Relaxed surfaces of Ac2NiN (Cmcm)

Miller indices refer to the conventional cell with roughly a = 4.0 Å, b = 23.3 Å, c = 4.0 Å. A slab's termination, or an adsorbate's site, needn't be the most stable one. Unless it was free, the lattice is the bulk crystal's, which may come from another functional.

A (010) slab (4 Ac, 2 N and 2 Ni atoms), relaxed in r2SCAN with the first 4 atoms held:
8
Lattice="3.9856 0 0 0 3.9844 0 0 0 24.6405" pbc="T T F"
N 1.993 0.996 10.479
Ac 0 2.988 10.466
Ac 1.993 0.996 13.23
Ni 0 2.988 14.262
Ac 1.993 0.996 7.914
N 0 2.988 8.071
Ni 0 0.996 15.66
Ac 1.993 2.988 16.695

A (111) slab (16 Ac, 8 N and 8 Ni atoms), relaxed in r2SCAN:
32
Lattice="5.6356 0 0 1.4093 11.6768 0 0 0 25.4157" pbc="T T F"
Ac 3.5 2.114 7.915
Ni 0.744 1.186 8.167
Ac 0.708 4.713 8.52
N 3.457 4.602 8.682
Ac 3.48 7.203 8.769
Ac 6.353 9.99 8.812
N 6.458 7.25 8.963
Ni 3.503 11.079 9.105
Ni 3.563 0.63 10.573
Ac 0.7 1.606 10.842
N 0.69 4.445 10.997
Ac 3.522 4.353 11.189
N 3.546 6.974 11.241
Ac 6.339 6.993 11.461
Ac 3.533 9.741 11.733
Ni 6.344 10.71 11.829
Ni 0.699 0.287 13.587
Ac 3.51 1.256 13.683
Ac 0.704 4.004 13.954
N 3.497 4.023 14.175
Ac 3.521 6.643 14.227
N 6.353 6.552 14.418
Ac 6.343 9.391 14.574
Ni 3.481 10.367 14.842
Ni 4.949 11.595 16.311
N 0.585 3.747 16.453
Ac 0.691 1.007 16.604
Ac 3.563 3.794 16.646
N 3.586 6.394 16.733
Ac 6.335 6.284 16.896
Ni 6.299 9.811 17.248
Ac 3.543 8.883 17.501
